Relaxed structures from a DFT study of MoCl2 adsorbed on Mo(111)

They can include metastable forms and reference structures, such as a clean host or a free molecule. Learned potentials proposed many of the starting structures, and made any amorphous part.

A slab (Cl2Mo85), relaxed in rev-vdW-DF2 with the first 42 atoms held:
87
Lattice="11.7814 0 0 -5.8907 10.203 0 0 0 25" pbc="T T F"
Mo 9.257 0.486 6
Mo 1.683 1.943 6
Mo 5.891 3.401 6
Mo -1.683 4.859 6
Mo 2.525 6.316 6
Mo 6.732 7.774 6
Mo -0.841 9.231 6
Mo 6.732 0.972 6.909
Mo -0.841 2.429 6.909
Mo 3.366 3.887 6.909
Mo 7.574 5.344 6.909
Mo 0 6.802 6.909
Mo 4.208 8.26 6.909
Mo -3.366 9.717 6.909
Mo 0 0 7.818
Mo 4.208 1.458 7.818
Mo 8.415 2.915 7.818
Mo 0.842 4.373 7.818
Mo 5.049 5.83 7.818
Mo -2.525 7.288 7.818
Mo 1.683 8.745 7.818
Mo 9.257 0.486 8.727
Mo 1.683 1.943 8.727
Mo 5.891 3.401 8.727
Mo -1.683 4.859 8.727
Mo 2.525 6.316 8.727
Mo 6.732 7.774 8.727
Mo -0.841 9.231 8.727
Mo 6.732 0.972 9.636
Mo -0.841 2.429 9.636
Mo 3.366 3.887 9.636
Mo 7.574 5.344 9.636
Mo 0 6.802 9.636
Mo 4.208 8.26 9.636
Mo -3.366 9.717 9.636
Mo 0 0 10.545
Mo 4.208 1.458 10.545
Mo 8.415 2.915 10.545
Mo 0.842 4.373 10.545
Mo 5.049 5.83 10.545
Mo -2.525 7.288 10.545
Mo 1.683 8.745 10.545
Mo -0.846 9.24 11.44
Mo 9.26 0.488 11.461
Mo 1.689 1.945 11.471
Mo 5.89 3.398 11.472
Mo -1.681 4.858 11.464
Mo 2.526 6.312 11.47
Mo 6.724 7.775 11.465
Mo 6.738 0.968 12.396
Mo -0.843 2.429 12.4
Mo 3.367 3.883 12.41
Mo 7.567 5.341 12.394
Mo 0.004 6.793 12.392
Mo 4.207 8.255 12.394
Mo -3.374 9.709 12.394
Mo 0 0.007 13.294
Mo 4.211 1.435 13.314
Mo 8.409 2.912 13.29
Mo 0.828 4.38 13.293
Mo 5.046 5.832 13.295
Mo -2.531 7.286 13.255
Mo 1.681 8.745 13.258
Mo -0.836 9.198 14.188
Mo 9.253 0.462 14.259
Mo 1.686 1.966 14.278
Mo 5.877 3.411 14.283
Mo -1.715 4.885 14.27
Mo 2.518 6.33 14.281
Mo 6.731 7.763 14.267
Mo 6.758 0.972 15.042
Mo -0.856 2.435 15.012
Mo 3.355 3.904 15.028
Mo 7.567 5.349 15.028
Mo 4.205 8.263 15.025
Mo -3.398 9.707 15.041
Mo -0.009 6.798 15.054
Mo 0.816 4.374 15.75
Mo 5.039 5.837 15.744
Mo -0.004 0.024 15.753
Mo 4.228 1.375 15.808
Mo 8.409 2.912 15.751
Mo -2.559 7.292 15.889
Mo 1.693 8.76 15.889
Mo -0.843 9.21 16.683
Cl -2.296 7.898 18.241
Cl 1.105 9.043 18.243

A slab (Cl2Mo85), relaxed in rev-vdW-DF2 with the first 42 atoms held:
87
Lattice="11.7814 0 0 -5.8907 10.203 0 0 0 25" pbc="T T F"
Mo 9.257 0.486 6
Mo 1.683 1.943 6
Mo 5.891 3.401 6
Mo -1.683 4.859 6
Mo 2.525 6.316 6
Mo 6.732 7.774 6
Mo -0.841 9.231 6
Mo 6.732 0.972 6.909
Mo -0.841 2.429 6.909
Mo 3.366 3.887 6.909
Mo 7.574 5.344 6.909
Mo 0 6.802 6.909
Mo 4.208 8.26 6.909
Mo -3.366 9.717 6.909
Mo 0 0 7.818
Mo 4.208 1.458 7.818
Mo 8.415 2.915 7.818
Mo 0.842 4.373 7.818
Mo 5.049 5.83 7.818
Mo -2.525 7.288 7.818
Mo 1.683 8.745 7.818
Mo 9.257 0.486 8.727
Mo 1.683 1.943 8.727
Mo 5.891 3.401 8.727
Mo -1.683 4.859 8.727
Mo 2.525 6.316 8.727
Mo 6.732 7.774 8.727
Mo -0.841 9.231 8.727
Mo 6.732 0.972 9.636
Mo -0.841 2.429 9.636
Mo 3.366 3.887 9.636
Mo 7.574 5.344 9.636
Mo 0 6.802 9.636
Mo 4.208 8.26 9.636
Mo -3.366 9.717 9.636
Mo 0 0 10.545
Mo 4.208 1.458 10.545
Mo 8.415 2.915 10.545
Mo 0.842 4.373 10.545
Mo 5.049 5.83 10.545
Mo -2.525 7.288 10.545
Mo 1.683 8.745 10.545
Mo -0.856 9.237 11.441
Mo 9.262 0.488 11.46
Mo 1.686 1.944 11.475
Mo 5.891 3.397 11.47
Mo -1.685 4.863 11.466
Mo 2.525 6.312 11.466
Mo 6.73 7.776 11.472
Mo 6.742 0.969 12.389
Mo -0.839 2.425 12.396
Mo 3.365 3.885 12.403
Mo 7.569 5.342 12.396
Mo 0.007 6.793 12.394
Mo 4.212 8.255 12.39
Mo -3.377 9.721 12.384
Mo 0.002 0.004 13.305
Mo 4.207 1.437 13.307
Mo 8.411 2.906 13.288
Mo 0.822 4.379 13.296
Mo 5.041 5.828 13.295
Mo -2.526 7.302 13.301
Mo 1.691 8.74 13.26
Mo -0.813 9.213 14.178
Mo 9.259 0.46 14.258
Mo 1.693 1.948 14.289
Mo 5.879 3.4 14.281
Mo -1.71 4.871 14.272
Mo 2.519 6.328 14.281
Mo 6.722 7.767 14.252
Mo 6.763 0.956 15.039
Mo -0.854 2.423 15.017
Mo 3.347 3.904 15.026
Mo 7.556 5.337 15.02
Mo 4.207 8.255 15.027
Mo 0 6.799 15.059
Mo -3.424 9.723 15.092
Mo 5.033 5.824 15.746
Mo 11.714 0.026 15.787
Mo 4.255 1.465 15.792
Mo 8.414 2.906 15.75
Mo 0.808 4.374 15.752
Mo -2.519 7.254 15.83
Mo 1.718 8.768 15.899
Mo -0.852 9.229 16.633
Cl -3.219 8.948 17.621
Cl 0.99 8.944 18.252

A slab (Cl2Mo85), relaxed in rev-vdW-DF2 with the first 42 atoms held:
87
Lattice="11.7814 0 0 -5.8907 10.203 0 0 0 25" pbc="T T F"
Mo 9.257 0.486 6
Mo 1.683 1.943 6
Mo 5.891 3.401 6
Mo -1.683 4.859 6
Mo 2.525 6.316 6
Mo 6.732 7.774 6
Mo -0.841 9.231 6
Mo 6.732 0.972 6.909
Mo -0.841 2.429 6.909
Mo 3.366 3.887 6.909
Mo 7.574 5.344 6.909
Mo 0 6.802 6.909
Mo 4.208 8.26 6.909
Mo -3.366 9.717 6.909
Mo 0 0 7.818
Mo 4.208 1.458 7.818
Mo 8.415 2.915 7.818
Mo 0.842 4.373 7.818
Mo 5.049 5.83 7.818
Mo -2.525 7.288 7.818
Mo 1.683 8.745 7.818
Mo 9.257 0.486 8.727
Mo 1.683 1.943 8.727
Mo 5.891 3.401 8.727
Mo -1.683 4.859 8.727
Mo 2.525 6.316 8.727
Mo 6.732 7.774 8.727
Mo -0.841 9.231 8.727
Mo 6.732 0.972 9.636
Mo -0.841 2.429 9.636
Mo 3.366 3.887 9.636
Mo 7.574 5.344 9.636
Mo 0 6.802 9.636
Mo 4.208 8.26 9.636
Mo -3.366 9.717 9.636
Mo 0 0 10.545
Mo 4.208 1.458 10.545
Mo 8.415 2.915 10.545
Mo 0.842 4.373 10.545
Mo 5.049 5.83 10.545
Mo -2.525 7.288 10.545
Mo 1.683 8.745 10.545
Mo 1.676 1.942 11.443
Mo 9.256 0.488 11.471
Mo 5.894 3.397 11.465
Mo -1.681 4.863 11.474
Mo 2.526 6.311 11.464
Mo 6.731 7.775 11.472
Mo -0.844 9.231 11.47
Mo 6.735 0.968 12.39
Mo -0.851 2.434 12.384
Mo 3.374 3.883 12.383
Mo 7.576 5.344 12.395
Mo -0.002 6.803 12.394
Mo 4.205 8.254 12.388
Mo -3.373 9.705 12.388
Mo 11.774 0.004 13.305
Mo 4.2 1.449 13.308
Mo 8.429 2.922 13.302
Mo 0.842 4.369 13.31
Mo 5.046 5.813 13.291
Mo -2.545 7.303 13.306
Mo 1.683 8.736 13.293
Mo 9.248 0.487 14.248
Mo 1.684 1.942 14.168
Mo 5.901 3.382 14.263
Mo -1.671 4.871 14.283
Mo 2.521 6.313 14.27
Mo 6.716 7.792 14.28
Mo -0.843 9.225 14.253
Mo 6.752 0.959 15.015
Mo 7.572 5.343 15.022
Mo -0.014 6.827 15.024
Mo 4.199 8.244 15.022
Mo -0.867 2.455 15.09
Mo 3.393 3.879 15.057
Mo -3.386 9.703 15.105
Mo 1.673 8.739 15.747
Mo 4.261 1.523 15.849
Mo 8.361 2.942 15.779
Mo 0.868 4.427 15.819
Mo 5.056 5.81 15.76
Mo -2.538 7.247 15.775
Mo 5.802 10.129 15.833
Mo 1.668 1.972 16.57
Cl 3.121 0.089 17.626
Cl -0.7 1.648 17.613

A slab (Cl2Mo85), relaxed in rev-vdW-DF2 with the first 42 atoms held:
87
Lattice="11.7814 0 0 -5.8907 10.203 0 0 0 25" pbc="T T F"
Mo 9.257 0.486 6
Mo 1.683 1.943 6
Mo 5.891 3.401 6
Mo -1.683 4.859 6
Mo 2.525 6.316 6
Mo 6.732 7.774 6
Mo -0.841 9.231 6
Mo 6.732 0.972 6.909
Mo -0.841 2.429 6.909
Mo 3.366 3.887 6.909
Mo 7.574 5.344 6.909
Mo 0 6.802 6.909
Mo 4.208 8.26 6.909
Mo -3.366 9.717 6.909
Mo 0 0 7.818
Mo 4.208 1.458 7.818
Mo 8.415 2.915 7.818
Mo 0.842 4.373 7.818
Mo 5.049 5.83 7.818
Mo -2.525 7.288 7.818
Mo 1.683 8.745 7.818
Mo 9.257 0.486 8.727
Mo 1.683 1.943 8.727
Mo 5.891 3.401 8.727
Mo -1.683 4.859 8.727
Mo 2.525 6.316 8.727
Mo 6.732 7.774 8.727
Mo -0.841 9.231 8.727
Mo 6.732 0.972 9.636
Mo -0.841 2.429 9.636
Mo 3.366 3.887 9.636
Mo 7.574 5.344 9.636
Mo 0 6.802 9.636
Mo 4.208 8.26 9.636
Mo -3.366 9.717 9.636
Mo 0 0 10.545
Mo 4.208 1.458 10.545
Mo 8.415 2.915 10.545
Mo 0.842 4.373 10.545
Mo 5.049 5.83 10.545
Mo -2.525 7.288 10.545
Mo 1.683 8.745 10.545
Mo 9.262 0.49 11.441
Mo 1.681 1.941 11.469
Mo 5.894 3.403 11.466
Mo -1.68 4.858 11.468
Mo 2.528 6.313 11.468
Mo 6.728 7.78 11.473
Mo -0.848 9.232 11.466
Mo 6.721 0.956 12.387
Mo -0.837 2.429 12.39
Mo 3.368 3.89 12.398
Mo 7.572 5.341 12.398
Mo -0.003 6.798 12.391
Mo 4.2 8.26 12.374
Mo -3.368 9.714 12.397
Mo 4.208 1.463 13.292
Mo 8.424 2.905 13.304
Mo 0.843 4.365 13.3
Mo 5.03 5.845 13.29
Mo -2.522 7.279 13.293
Mo 1.686 8.735 13.271
Mo 5.864 10.202 13.326
Mo 9.235 0.461 14.188
Mo 6.723 7.762 14.227
Mo 1.683 1.924 14.269
Mo 5.895 3.416 14.253
Mo -1.691 4.867 14.278
Mo 2.515 6.349 14.268
Mo -0.844 9.221 14.265
Mo 6.697 0.968 15.034
Mo 3.375 3.896 15.016
Mo 7.549 5.363 15.019
Mo 0.007 6.802 15.029
Mo -3.359 9.699 15.015
Mo -0.81 2.455 15.06
Mo 4.189 8.236 15.129
Mo -2.529 7.298 15.744
Mo -0.03 0.073 15.834
Mo 4.205 1.474 15.752
Mo 8.437 2.866 15.81
Mo 0.849 4.372 15.767
Mo 5.07 5.791 15.804
Mo 1.59 8.742 15.884
Mo 9.219 0.558 16.639
Cl 4.818 7.559 17.495
Cl 1.933 9.479 18.226
